Relaxed point defects in Cu2GeS3 (Imm2)

Each is one defect in a periodic cell, named by the atoms that it adds and removes. Nearby atoms may have rearranged, and its site needn't be the most stable one. Unless it was free, the lattice is the bulk crystal's, which may come from another functional.

S in place of one Cu atom (Cu17Ge9S28, charge +1), loosely relaxed in r2SCAN:
54
Lattice="11.1029 0 0 5.5515 5.6243 7.9134 5.5515 -5.6243 7.9134" pbc="T T T"
Cu 7.378 -0.019 0.12
S 2.919 -0.158 0.236
Ge 5.66 -1.902 2.69
Cu 9.303 -1.817 2.763
Cu 9.256 1.916 2.797
Cu 12.871 1.872 2.797
Cu 12.914 -1.867 2.85
S 5.553 0.022 4.054
S 9.252 0.015 4.064
S 12.944 -0.005 4.089
Cu 7.542 -3.489 5.257
Ge 11.105 0 5.296
Cu 14.837 -3.735 5.398
Cu 14.82 0.046 5.412
Cu 7.429 0.138 5.409
Cu 14.842 3.778 5.391
S 14.802 -1.868 6.648
S 11.103 -1.954 6.662
S 7.43 -1.766 6.667
S 11.087 1.872 6.695
S 14.81 1.894 6.693
S 7.463 1.981 6.725
Ge 5.562 -1.823 7.849
Ge 16.555 -5.572 7.857
Ge 5.582 1.923 7.88
Cu 9.264 -2.055 8.042
Cu 12.989 -1.909 8.011
Cu 12.983 1.86 8.036
Cu 9.301 1.836 8.133
S 9.054 -3.974 9.255
S 13.006 -3.804 9.292
S 16.59 -3.728 9.272
S 9.297 -0.145 9.299
S 13.007 -0.054 9.31
S 16.671 0.013 9.283
S 13.003 3.714 9.331
S 16.664 3.798 9.29
S 9.289 3.566 9.569
Ge 11.137 -3.81 10.453
Ge 11.164 -0.037 10.516
Cu 7.464 -0.012 10.626
Cu 14.848 0.01 10.66
S 11.091 -1.907 11.93
S 18.556 -1.9 11.931
S 18.576 1.829 11.919
S 14.891 1.881 11.895
S 14.827 -1.857 11.968
S 11.148 1.839 11.983
Ge 16.749 1.83 13.125
Ge 16.716 -1.861 13.155
Cu 12.981 -1.78 13.293
S 12.747 0.226 14.325
S 16.728 -0.008 14.496
S 20.257 -0.006 14.57
